Relaxed structures from a DFT study of a free-standing 0.43 nm diameter [111] nanowire of Rh (Fm-3m); 7 atoms per repeat

They can include metastable forms, forms that only their symmetry keeps from distorting, and reference structures, such as a clean host or a free molecule. Many lattices were held, and may come from another functional.

A wire (7 Rh atoms), relaxed in PBEsol:
7
Lattice="6.5896 0 0 0 14.1 0 0 -7.05 12.211" pbc="T F F"
Rh 2.235 2.816 4.877
Rh 4.354 4.234 4.877
Rh 4.354 2.106 6.105
Rh 0 3.525 6.105
Rh 2.235 4.944 6.105
Rh 2.235 2.816 7.334
Rh 4.354 4.234 7.334

A wire (7 Rh atoms), relaxed in r2SCAN:
7
Lattice="6.5896 0 0 0 14.1 0 0 -7.05 12.211" pbc="T F F"
Rh 2.228 2.812 4.87
Rh 4.362 4.238 4.871
Rh 4.362 2.099 6.105
Rh 0 3.525 6.105
Rh 2.228 4.951 6.105
Rh 2.228 2.812 7.341
Rh 4.362 4.238 7.34

A wire (7 Rh atoms, net moment 11.4 μB), relaxed in r2SCAN:
7
Lattice="6.5896 0 0 0 14.1 0 0 -7.05 12.211" pbc="T F F"
Rh 2.228 2.795 4.841
Rh 4.362 4.255 4.841
Rh 4.362 2.065 6.105
Rh 0 3.525 6.105
Rh 2.227 4.985 6.106
Rh 2.227 2.795 7.37
Rh 4.362 4.255 7.37
